Relaxed crystal structures

CuMg2V2O8 (P-1), relaxed in r2SCAN+U:
{"group": "P-1", "cell": {"a": 5.175, "b": 5.318, "c": 6.712, "alpha": 68.15, "beta": 87.68, "gamma": 68.09}, "sites": [["Cu", "1a", 0, 0, 0], ["Mg", "2i", 0.269, 0.2312, 0.3117], ["V", "2i", 0.3748, 0.3488, 0.7813], ["O", "2i", 0.1379, 0.686, 0.657], ["O", "2i", 0.2367, 0.1954, 0.018], ["O", "2i", 0.3084, 0.6249, 0.1677], ["O", "2i", 0.4011, 0.1631, 0.6154]]}

Cu3V2O8 (P-1), relaxed in r2SCANh:
{"group": "P-1", "cell": {"a": 5.076, "b": 5.409, "c": 6.483, "alpha": 69.51, "beta": 87.81, "gamma": 68.8}, "sites": [["Cu", "1a", 0, 0, 0], ["Cu", "2i", 0.266, 0.1889, 0.328], ["V", "2i", 0.366, 0.344, 0.7844], ["O", "2i", 0.1382, 0.6699, 0.6525], ["O", "2i", 0.2277, 0.1997, 0.0306], ["O", "2i", 0.3124, 0.6446, 0.1671], ["O", "2i", 0.3791, 0.1422, 0.6222]]}

Mg5O2(AsO4)2 (P-1), relaxed in r2SCAN+U:
{"group": "P-1", "cell": {"a": 5.275, "b": 6.261, "c": 6.299, "alpha": 100.51, "beta": 97.9, "gamma": 95.99}, "sites": [["Mg", "1a", 0, 0, 0], ["Mg", "2i", 0.1471, 0.6627, 0.253], ["Mg", "2i", 0.2497, 0.1112, 0.5459], ["As", "2i", 0.4094, 0.6656, 0.7715], ["O", "2i", 0.023, 0.9486, 0.2863], ["O", "2i", 0.2089, 0.4309, 0.6662], ["O", "2i", 0.281, 0.3753, 0.1639], ["O", "2i", 0.2983, 0.7934, 0.992], ["O", "2i", 0.4033, 0.8066, 0.5586]]}

CuMg4O2(AsO4)2 (P-1), relaxed in r2SCAN+U:
{"group": "P-1", "cell": {"a": 5.381, "b": 6.26, "c": 6.263, "alpha": 97.47, "beta": 93.47, "gamma": 95.51}, "sites": [["Cu", "1a", 0, 0, 0], ["Mg", "2i", 0.1661, 0.6748, 0.2542], ["Mg", "2i", 0.2437, 0.1153, 0.5355], ["As", "2i", 0.3815, 0.6503, 0.7573], ["O", "2i", 0.034, 0.9631, 0.2882], ["O", "2i", 0.1844, 0.4256, 0.6671], ["O", "2i", 0.327, 0.4056, 0.188], ["O", "2i", 0.2684, 0.7867, 0.9739], ["O", "2i", 0.3956, 0.804, 0.5462]]}
